Relaxed structures from a DFT study of these cases:
- tricarbonyl(trimethylenemethane)ruthenium adsorbed on a full inhibitor layer of benzenethiol (bound by PhSH → C6H5S* + ½ H2; 5.4 per nm²) on bare Cu(111)
- the reaction Ru(tmm)(CO)3 → Ru(tmm)(CO)2* + CO* (Ru(tmm)(CO)3 = tricarbonyl(trimethylenemethane)ruthenium) at a full inhibitor layer of benzenethiol (bound by PhSH → C6H5S* + ½ H2; 5.4 per nm²) on bare Cu(111)
- the reaction Ru(tmm)(CO)3 → Ru(CO)3* + tmm* (Ru(tmm)(CO)3 = tricarbonyl(trimethylenemethane)ruthenium) at a full inhibitor layer of benzenethiol (bound by PhSH → C6H5S* + ½ H2; 5.4 per nm²) on bare Cu(111)
- the reaction [C6H5S]* + Ru(tmm)(CO)3 → [C6H5S]Ru(tmm)(CO)2* + CO (Ru(tmm)(CO)3 = tricarbonyl(trimethylenemethane)ruthenium) at a full inhibitor layer of benzenethiol (bound by PhSH → C6H5S* + ½ H2; 5.4 per nm²) on bare Cu(111)
- tricarbonyl(trimethylenemethane)ruthenium adsorbed on a full inhibitor layer of benzenethiol (bound by PhSH → C6H5S* + ½ H2; 5.4 per nm²), less one molecule per cell, on bare Cu(111)
- the reaction Ru(tmm)(CO)3 → Ru(tmm)(CO)2* + CO* (Ru(tmm)(CO)3 = tricarbonyl(trimethylenemethane)ruthenium) at a full inhibitor layer of benzenethiol (bound by PhSH → C6H5S* + ½ H2; 5.4 per nm²), less one molecule per cell, on bare Cu(111)
- the reaction Ru(tmm)(CO)3 → Ru(CO)3* + tmm* (Ru(tmm)(CO)3 = tricarbonyl(trimethylenemethane)ruthenium) at a full inhibitor layer of benzenethiol (bound by PhSH → C6H5S* + ½ H2; 5.4 per nm²), less one molecule per cell, on bare Cu(111)
- the reaction [C6H5S]* + Ru(tmm)(CO)3 → [C6H5S]Ru(tmm)(CO)2* + CO (Ru(tmm)(CO)3 = tricarbonyl(trimethylenemethane)ruthenium) at a full inhibitor layer of benzenethiol (bound by PhSH → C6H5S* + ½ H2; 5.4 per nm²), less one molecule per cell, on bare Cu(111)

They can include metastable forms and reference structures, such as a clean host or a free molecule. Learned potentials proposed many of the starting structures, and made any amorphous part.

A slab (C42Cu108H35S7), relaxed in r2SCAN+rVV10 with the first 54 atoms held:
192
Lattice="13.0813 0 0 -6.5407 11.3288 0 0 0 27.5" pbc="T T F"
Cu 2.907 0 6
Cu 7.267 0 6
Cu 11.628 0 6
Cu 0.727 1.259 6
Cu 5.087 1.259 6
Cu 9.448 1.259 6
Cu -1.454 2.518 6
Cu 2.907 2.518 6
Cu 7.267 2.518 6
Cu 0.727 3.776 6
Cu 5.087 3.776 6
Cu 9.448 3.776 6
Cu -1.454 5.035 6
Cu 2.907 5.035 6
Cu 7.267 5.035 6
Cu -3.634 6.294 6
Cu 0.727 6.294 6
Cu 5.087 6.294 6
Cu -1.454 7.553 6
Cu 2.907 7.553 6
Cu 7.267 7.553 6
Cu -3.634 8.811 6
Cu 0.727 8.811 6
Cu 5.087 8.811 6
Cu -5.814 10.07 6
Cu -1.453 10.07 6
Cu 2.907 10.07 6
Cu 1.454 0 8.055
Cu 5.814 0 8.055
Cu 10.174 0 8.055
Cu -0.727 1.259 8.055
Cu 3.634 1.259 8.055
Cu 7.994 1.259 8.055
Cu 1.454 2.518 8.055
Cu 5.814 2.518 8.055
Cu 10.174 2.518 8.055
Cu -0.727 3.776 8.055
Cu 3.634 3.776 8.055
Cu 7.994 3.776 8.055
Cu -2.907 5.035 8.055
Cu 1.454 5.035 8.055
Cu 5.814 5.035 8.055
Cu -0.727 6.294 8.055
Cu 3.634 6.294 8.055
Cu 7.994 6.294 8.055
Cu -2.907 7.553 8.055
Cu 1.454 7.553 8.055
Cu 5.814 7.553 8.055
Cu -5.087 8.811 8.055
Cu -0.727 8.811 8.055
Cu 3.634 8.811 8.055
Cu -2.907 10.07 8.055
Cu 1.454 10.07 8.055
Cu 5.814 10.07 8.055
Cu 6.541 1.241 10.123
Cu 10.889 1.247 10.094
Cu 2.181 1.264 10.094
Cu -0.005 2.517 10.111
Cu 4.352 2.512 10.083
Cu 8.706 2.511 10.1
Cu 2.175 3.755 10.109
Cu 6.522 3.765 10.118
Cu 10.892 3.756 10.126
Cu 0 5.017 10.095
Cu 4.357 5.018 10.121
Cu 8.708 5.019 10.101
Cu -2.189 6.278 10.105
Cu 2.168 6.28 10.097
Cu 6.532 6.297 10.127
Cu -0.01 7.526 10.144
Cu 8.716 7.539 10.125
Cu 4.36 7.551 10.082
Cu -2.187 8.78 10.092
Cu 2.172 8.818 10.101
Cu 6.532 8.799 10.091
Cu -4.368 10.041 10.09
Cu 0 10.047 10.096
Cu -2.19 11.308 10.077
Cu 2.168 11.308 10.101
Cu 6.512 11.32 10.087
Cu 4.361 10.061 10.177
Cu 2.892 0.002 12.101
Cu 0.751 1.23 12.095
Cu 5.054 1.211 12.094
Cu 9.409 1.24 12.082
Cu -1.464 5.028 12.112
Cu 2.87 5.046 12.119
Cu 7.204 5.096 12.129
Cu 9.424 6.228 12.139
Cu 4.99 6.254 12.143
Cu 2.893 7.554 12.072
Cu -5.816 10.102 12.092
Cu -1.476 10.076 12.087
Cu 7.221 0.001 12.18
Cu 2.895 2.449 12.185
Cu 7.219 2.436 12.161
Cu -1.41 2.52 12.164
Cu 0.759 3.72 12.176
Cu 5.097 3.724 12.176
Cu 9.508 3.754 12.157
Cu 0.75 6.286 12.19
Cu -1.427 7.549 12.174
Cu 7.326 7.61 12.159
Cu 0.693 8.752 12.153
Cu 5.089 8.819 12.191
Cu -3.661 8.917 12.167
Cu 2.946 10.07 12.189
Cu 5.121 11.326 12.222
S 8.005 3.844 13.804
S -2.951 7.645 13.839
S 5.851 7.481 13.882
S 1.408 10.068 13.896
S 11.084 1.322 13.979
S 3.755 3.504 13.98
S 0.173 5.025 13.962
H 4.803 0.727 14.345
H 0.823 0.53 14.429
H 2.472 6.747 14.712
H 4.24 9.737 14.846
H 8.277 1.36 15.136
C 4.598 1.178 15.316
H 10.376 4.623 15.294
C 0.388 0.872 15.368
C 12.152 1.323 15.406
C 4.099 2.475 15.398
C 8.263 4.262 15.509
C 1.027 5.351 15.495
C -2.768 8.104 15.544
C 5.603 8.201 15.492
C 2.084 6.256 15.601
H -4.627 9.187 15.624
C 1.418 10.611 15.592
H -0.884 7.092 15.729
C 4.754 9.287 15.689
C 8.153 0.623 15.92
H 6.191 3.953 15.991
C 9.533 4.599 15.977
C -1.648 7.66 16.245
C -3.765 8.838 16.183
H 1.079 8.622 16.321
C 7.169 4.219 16.373
H 6.947 6.79 16.396
H -1.338 10.761 16.401
C 4.824 0.445 16.474
H 2.169 0.499 16.491
C 1.142 0.842 16.532
H -0.27 3.999 16.544
C 11.597 1.745 16.615
H 10.573 2.094 16.639
C 3.838 3.04 16.648
C 0.535 4.717 16.637
C 6.274 7.62 16.567
C 1.23 9.657 16.591
H 3.449 4.049 16.708
C 2.626 6.537 16.851
H 3.44 7.247 16.93
C 4.574 9.784 16.973
H 3.917 10.629 17.126
C 8.175 0.997 17.258
C 9.695 4.901 17.324
H 8.317 2.04 17.514
C -3.643 9.107 17.54
C -1.54 7.938 17.601
C 4.569 1.007 17.721
C 0.587 1.248 17.741
C 7.348 4.522 17.716
H -2.403 5.172 17.69
C -0.727 1.699 17.779
C 4.08 2.306 17.802
C 6.082 8.122 17.846
C 1.079 5.008 17.881
C 1.246 10.047 17.923
C 2.119 5.925 17.995
H -4.422 9.677 18.034
H -0.672 7.579 18.144
C 5.232 9.205 18.053
C 8.609 4.867 18.194
C 7.994 0.05 18.261
C -2.537 8.655 18.253
H 6.493 4.487 18.382
H 4.752 0.428 18.618
H 1.187 1.221 18.645
H 11.908 2.02 18.714
H 6.613 7.669 18.676
H 1.107 9.299 18.696
H 3.868 2.755 18.767
H 0.686 4.507 18.759
H 2.545 6.157 18.964
H 5.084 9.603 19.051
H 8.748 5.112 19.241
H 8.004 0.354 19.301
H -2.447 8.871 19.312

A slab (C49Cu108H41O3RuS7), relaxed in r2SCAN+rVV10 with the first 54 atoms held:
209
Lattice="13.0813 0 0 -6.5407 11.3288 0 0 0 30" pbc="T T F"
Cu 2.907 0 6
Cu 7.267 0 6
Cu 11.628 0 6
Cu 0.727 1.259 6
Cu 5.087 1.259 6
Cu 9.448 1.259 6
Cu -1.454 2.518 6
Cu 2.907 2.518 6
Cu 7.267 2.518 6
Cu 0.727 3.776 6
Cu 5.087 3.776 6
Cu 9.448 3.776 6
Cu -1.454 5.035 6
Cu 2.907 5.035 6
Cu 7.267 5.035 6
Cu -3.634 6.294 6
Cu 0.727 6.294 6
Cu 5.087 6.294 6
Cu -1.454 7.553 6
Cu 2.907 7.553 6
Cu 7.267 7.553 6
Cu -3.634 8.811 6
Cu 0.727 8.811 6
Cu 5.087 8.811 6
Cu -5.814 10.07 6
Cu -1.453 10.07 6
Cu 2.907 10.07 6
Cu 1.454 0 8.056
Cu 5.814 0 8.056
Cu 10.174 0 8.056
Cu -0.727 1.259 8.056
Cu 3.634 1.259 8.056
Cu 7.994 1.259 8.056
Cu 1.454 2.518 8.056
Cu 5.814 2.518 8.056
Cu 10.174 2.518 8.056
Cu -0.727 3.776 8.056
Cu 3.634 3.776 8.056
Cu 7.994 3.776 8.056
Cu -2.907 5.035 8.056
Cu 1.454 5.035 8.056
Cu 5.814 5.035 8.056
Cu -0.727 6.294 8.056
Cu 3.634 6.294 8.056
Cu 7.994 6.294 8.056
Cu -2.907 7.553 8.056
Cu 1.454 7.553 8.056
Cu 5.814 7.553 8.056
Cu -5.087 8.811 8.056
Cu -0.727 8.811 8.056
Cu 3.634 8.811 8.056
Cu -2.907 10.07 8.056
Cu 1.454 10.07 8.056
Cu 5.814 10.07 8.056
Cu 6.528 11.314 10.035
Cu 10.883 1.245 10.117
Cu 2.183 1.252 10.096
Cu -0.04 2.522 10.124
Cu 4.352 2.517 10.116
Cu 8.716 2.495 10.149
Cu 2.174 3.748 10.115
Cu 6.541 3.764 10.098
Cu -0.018 5.011 10.106
Cu 4.366 5.015 10.118
Cu 8.713 5.021 10.097
Cu 2.156 6.25 10.092
Cu -2.185 6.261 10.091
Cu 6.529 6.336 10.108
Cu 0.005 7.534 10.118
Cu 8.718 7.536 10.111
Cu 4.339 7.55 10.07
Cu -2.179 8.782 10.081
Cu 2.174 8.801 10.084
Cu 6.551 8.814 10.142
Cu -4.381 10.075 10.105
Cu 0.011 10.061 10.075
Cu 4.357 10.055 10.12
Cu -2.183 11.326 10.11
Cu 2.177 11.321 10.133
Cu 6.525 1.257 10.151
Cu 10.879 3.751 10.16
Cu 0.727 1.275 12.044
Cu -1.424 10.068 12.049
Cu 2.981 4.96 12.145
Cu 7.214 5.164 12.055
Cu -3.63 6.299 12.124
Cu 5.066 6.298 12.118
Cu -1.437 7.526 12.11
Cu 2.798 7.49 12.061
Cu -3.592 8.846 12.092
Cu 0.707 8.76 12.127
Cu 5.12 8.807 12.142
Cu 2.981 10.017 12.149
Cu 5.083 11.301 12.135
Cu 7.212 0.03 12.153
Cu 5.06 1.223 12.208
Cu 9.447 1.175 12.23
Cu 2.86 2.453 12.193
Cu 7.254 2.457 12.187
Cu 0.71 3.716 12.178
Cu 5.136 3.773 12.16
Cu 9.43 3.784 12.192
Cu -1.447 4.927 12.178
Cu 0.661 6.278 12.163
Cu -3.649 11.304 12.163
Cu 11.611 2.469 12.253
Cu 7.346 7.661 12.271
Cu -5.823 10.124 12.251
C 0.018 0.157 13.487
S 7.759 3.936 13.813
S 4.167 7.469 13.823
S 1.434 10.04 13.816
S 1.512 4.969 13.875
S -1.98 6.223 13.931
S 4.287 2.357 14.001
H 6.657 6.775 14.001
C -2.751 9.206 14.077
S 10.315 1.944 14.201
O -1.589 9.363 14.214
Ru -4.583 9.215 14.445
H 8.352 6.396 14.518
C 7.572 7.137 14.475
O -0.088 0.48 14.607
H 0.312 2.535 14.804
H 5.724 9.06 14.797
H 5.082 4.888 14.871
H -1.043 11.246 14.956
H 0.993 7.556 15.276
H 4.486 10.541 15.261
H 6.895 1.813 15.405
C 1.307 4.287 15.503
C 4.373 6.83 15.465
C 6.542 9.08 15.496
C 1.34 9.662 15.549
C -4.443 10.771 15.467
C 4.366 1.6 15.617
C 7.754 3.751 15.58
C 7.377 7.952 15.646
C 0.682 3.059 15.671
H -1.702 4.061 15.748
C 4.871 5.554 15.699
C -1.695 6.196 15.703
C 4.992 0.373 15.793
C 10.55 1.217 15.823
H -1.628 8.324 16
C 1.137 8.359 15.992
H 8.2 0.373 16.107
C 7.231 2.572 16.094
H 8.726 5.601 16.082
C 4.394 11.234 16.084
O 1.961 0.164 16.347
C -1.672 4.962 16.346
H 3.696 8.664 16.337
H 6.496 9.788 16.304
C -4.55 8.183 16.429
C 8.245 4.718 16.455
H 2.276 5.937 16.473
H -3.797 7.422 16.503
C -1.643 7.359 16.469
C 4.094 7.681 16.532
C 1.509 10.698 16.464
H 3.344 3.215 16.583
C 1.765 4.998 16.609
C 3.815 2.255 16.712
H 9.904 3.04 16.736
C 10.289 2.052 16.911
C 0.514 2.537 16.944
C 5.094 5.146 17.005
C -1.566 11.082 17.034
H 0.033 1.577 17.062
H -1.098 10.113 17.147
H 5.475 4.155 17.187
H -4.6 8.884 17.255
C 1.139 8.109 17.358
C 4.648 10.83 17.389
C 7.146 2.388 17.467
H 4.97 9.817 17.581
C -1.643 4.903 17.73
H 0.979 7.101 17.708
H 6.716 1.472 17.844
C 8.149 4.534 17.827
C 4.323 7.261 17.835
C 1.5 10.432 17.824
C 1.579 4.476 17.883
C -1.652 7.288 17.856
C 3.86 1.66 17.966
C 4.406 0.393 18.129
C 0.958 3.244 18.053
C 4.832 5.992 18.074
C 10.505 1.629 18.214
H -1.622 3.939 18.213
C 7.587 3.374 18.341
C 1.324 9.133 18.276
H -1.643 8.21 18.428
C 11.001 0.359 18.461
H 8.53 5.307 18.484
C -1.656 6.061 18.497
H 1.644 11.247 18.522
H 1.939 5.036 18.739
H 4.092 7.931 18.656
H 3.429 2.186 18.81
H 10.276 2.302 19.033
H 0.814 2.835 19.048
H 5.023 5.656 19.088
H -2.135 11.245 19.103
H 1.32 8.915 19.338
H 7.502 3.23 19.412
H 11.198 0.023 19.473
H -1.66 6.001 19.579
